Relaxed structures: R-3m Sb(0001) on R-3c CaCO3(0001)

8 cells of Sb(0001) on 6 of CaCO3(0001), with [1-210] along [1-100]; the film is strained by +0.1% and +0.1% in the plane and −0.2% along its normal. The learned potential PET-MAD placed the film on the substrate, for up to three pairs of terminations. DFT then relaxed up to 6 Å on each side of the interface, with the rest of the substrate held and the rest of the film rigid, and the same atoms of each slab alone.

The slab of R-3c CaCO3(0001) alone (42 C, 42 Ca and 126 O atoms), relaxed in r2SCAN+rVV10:
210
Lattice="-7.5096 -4.3357 0 7.5096 -13.0071 0 0 0 33.6" pbc="T T F"
Ca 4.998 -14.347 7.256
O 1.529 -12.037 7.295
Ca 2.495 -10.011 7.256
O -0.975 -7.701 7.295
Ca -0.009 -5.676 7.256
O -3.478 -3.366 7.295
O 2.625 -14.718 7.616
O 0.121 -10.382 7.616
O -2.382 -6.046 7.616
C 0.367 -11.639 7.74
C -2.137 -7.304 7.74
C -4.64 -2.968 7.74
O 6.223 -11.981 7.771
C 5.025 -11.561 7.849
O 4.71 -10.31 7.832
O 3.72 -7.646 7.771
C 2.522 -7.225 7.849
O 2.207 -5.974 7.832
O 1.216 -3.31 7.771
C 0.019 -2.89 7.849
O -0.296 -1.639 7.832
O 4.046 -12.415 7.884
O 1.543 -8.08 7.884
O -0.96 -3.744 7.884
O -0.376 -12.454 8.352
O -2.88 -8.118 8.352
O -5.383 -3.783 8.352
Ca 2.249 -13.145 9.215
Ca -0.254 -8.81 9.215
Ca -2.757 -4.474 9.215
Ca -2.353 -12.939 9.286
Ca -4.856 -8.603 9.286
Ca -7.359 -4.267 9.286
O 3.72 -14.531 10.498
O 1.217 -10.196 10.498
O -1.286 -5.86 10.498
O 5.641 -13.389 10.62
O 3.152 -11.287 10.569
C 2.508 -10.171 10.568
O 3.138 -9.053 10.62
O 0.649 -6.951 10.569
C 0.004 -5.836 10.568
O 0.634 -4.717 10.62
O -1.854 -2.615 10.569
C -2.499 -1.5 10.568
O -1.293 -14.46 10.721
O -3.797 -10.125 10.721
O -6.3 -5.789 10.721
O 0.606 -15.602 10.793
C -0.015 -14.479 10.804
O -1.897 -11.267 10.793
C -2.518 -10.143 10.804
O -4.4 -6.931 10.793
C -5.022 -5.808 10.804
O 0.66 -13.395 10.891
O -1.843 -9.059 10.891
O -4.346 -4.724 10.891
Ca 0 -11.562 12.079
Ca 5.006 -11.562 12.079
Ca -2.503 -7.226 12.079
Ca 2.503 -7.226 12.079
Ca -5.006 -2.89 12.079
Ca 0 -2.89 12.079
O 1.858 -14.125 13.478
O -1.212 -13.007 13.478
C 2.503 -13.007 13.478
O 3.794 -13.007 13.478
O 1.858 -11.889 13.478
O 6.864 -11.889 13.478
O -0.645 -9.789 13.478
O 4.361 -9.789 13.478
O -3.716 -8.671 13.478
C 0 -8.671 13.478
O 1.291 -8.671 13.478
C 5.006 -8.671 13.478
O -0.645 -7.553 13.478
O 4.361 -7.554 13.478
O -3.149 -5.454 13.478
O 1.858 -5.454 13.478
O -6.219 -4.336 13.478
C -2.503 -4.336 13.478
O -1.212 -4.336 13.478
C 2.503 -4.336 13.478
O -3.149 -3.218 13.478
O 1.858 -3.218 13.478
O -0.645 -1.118 13.478
C 0 0 13.478
Ca 0 -14.452 14.876
Ca -2.503 -10.117 14.876
Ca 2.503 -10.117 14.876
Ca -5.006 -5.781 14.876
Ca 0 -5.781 14.876
Ca -2.503 -1.445 14.876
O 1.212 -15.897 16.275
O 3.149 -14.78 16.275
O 0.645 -12.68 16.275
O 5.652 -12.68 16.275
O -1.291 -11.562 16.275
C 0 -11.562 16.275
O 3.716 -11.562 16.275
C 5.006 -11.562 16.275
O 0.645 -10.444 16.275
O 5.652 -10.444 16.275
O -1.858 -8.344 16.275
O 3.149 -8.344 16.275
O -3.794 -7.226 16.275
C -2.503 -7.226 16.275
O 1.212 -7.226 16.275
C 2.503 -7.226 16.275
O -1.858 -6.108 16.275
O 3.149 -6.108 16.275
O -4.361 -4.008 16.275
O 0.645 -4.008 16.275
C -5.006 -2.89 16.275
O -1.291 -2.89 16.275
C 0 -2.89 16.275
O 0.645 -1.773 16.275
Ca 2.503 -13.007 17.673
Ca 0 -8.671 17.673
Ca 5.006 -8.671 17.673
Ca -2.503 -4.336 17.673
Ca 2.503 -4.336 17.673
Ca 0 0 17.673
O -0.645 -15.57 19.072
C 0 -14.452 19.072
O 1.291 -14.452 19.072
O -0.645 -13.334 19.072
O 4.361 -13.334 19.072
O -3.149 -11.234 19.072
O 1.858 -11.234 19.072
C -2.503 -10.117 19.072
O -1.212 -10.117 19.072
C 2.503 -10.117 19.072
O 3.794 -10.117 19.072
O -3.149 -8.999 19.072
O 1.858 -8.999 19.072
O -5.652 -6.899 19.072
O -0.645 -6.899 19.072
C -5.006 -5.781 19.072
O -3.716 -5.781 19.072
C 0 -5.781 19.072
O 1.291 -5.781 19.072
O -5.652 -4.663 19.072
O -0.645 -4.663 19.072
O -3.149 -2.563 19.072
C -2.503 -1.445 19.072
O -1.212 -1.445 19.072
Ca 4.97 -11.566 20.387
Ca -0.069 -2.888 20.442
Ca 0.088 -11.538 20.534
Ca 2.455 -7.256 20.494
Ca -2.45 -7.218 20.498
Ca -4.964 -2.906 20.547
O -2.133 -3.206 21.619
O -1.852 -14.103 21.676
O 6.153 -13.038 21.668
O 3.061 -11.936 21.743
O -1.171 -8.795 21.746
O 0.599 -16.31 21.824
C -2.451 -12.975 21.781
O -1.775 -11.888 21.838
O 3.1 -5.464 21.808
O 1.292 -4.158 21.847
C -0.082 -0.049 21.819
C 2.475 -13.068 21.933
O 0.869 -9.683 21.942
C 0.096 -8.653 21.922
C -4.932 -8.635 21.867
O 3.774 -8.6 21.855
O -1.851 -5.403 21.929
C -2.628 -4.368 21.864
O 3.167 -14.155 22.027
O 1.193 -13.11 22.041
O -4.194 -7.594 21.989
O -3.897 -4.492 22.037
O 0.488 -1.197 21.991
O 0.591 -7.468 22.102
Ca -2.506 -10.14 23.18
Ca -0.285 -14.657 23.308
Ca 2.914 -10.186 23.337
Ca 0.056 -5.376 23.316
Ca -2.324 -1.46 23.26
Ca -5.269 -6.032 23.425
O -1.174 -3.429 24.143
O 6.276 -12.449 24.312
O 5.063 -10.573 24.296
O 4.063 -12.559 24.381
C 5.159 -11.847 24.358
O -0.621 -10.592 24.522
O -2.191 -8.284 24.504
O 3.653 -6.713 24.633
O 1.452 -15.271 24.688
O -0.001 -12.754 24.723
C 0.25 -11.499 24.723
O 2.324 -8.499 24.736
C 2.511 -7.206 24.697
C -2.349 -7.056 24.779
O -3.466 -6.462 24.805
O 1.428 -6.49 24.759
O 0.882 -2.917 24.843
O -4.97 -4.216 24.864
C -5 -2.953 24.88
O 1.479 -11.134 24.98
Ca 0.096 -8.387 25.026
O -1.276 -6.361 25.091
C -0.311 -3.173 25.163
O -3.892 -2.302 25.161
Ca 2.251 -13.264 25.322
Ca -2.684 -4.372 25.578
O -0.782 -3.283 26.331
